Relaxed crystal structures

Mg2Ni2H3 (R-3m), relaxed in r2SCAN:
{"group": "R-3m", "cell": {"a": 4.455, "c": 11.012}, "sites": [["H", "9d", 0.5, 0, 0.5], ["Mg", "3a", 0, 0, 0], ["Mg", "3b", 0, 0, 0.5], ["Ni", "6c", 0, 0, 0.2578]]}

Ca2Ni2H3 (R-3m), relaxed in r2SCAN:
{"group": "R-3m", "cell": {"a": 4.924, "c": 11.975}, "sites": [["H", "9d", 0.5, 0, 0.5], ["Ca", "3a", 0, 0, 0], ["Ca", "3b", 0, 0, 0.5], ["Ni", "6c", 0, 0, 0.2453]]}

Ni3InGaS2 (R-3m), relaxed in r2SCAN:
{"group": "R-3m", "cell": {"a": 5.384, "c": 12.794}, "sites": [["Ni", "9d", 0.5, 0, 0.5], ["Ga", "3a", 0, 0, 0], ["In", "3b", 0, 0, 0.5], ["S", "6c", 0, 0, 0.2802]]}

Ni3Cd2S2 (R-3m), relaxed in PBEsol:
{"group": "R-3m", "cell": {"a": 5.255, "c": 13.705}, "sites": [["Ni", "9d", 0.5, 0, 0.5], ["Cd", "3a", 0, 0, 0], ["Cd", "3b", 0, 0, 0.5], ["S", "6c", 0, 0, 0.2756]]}
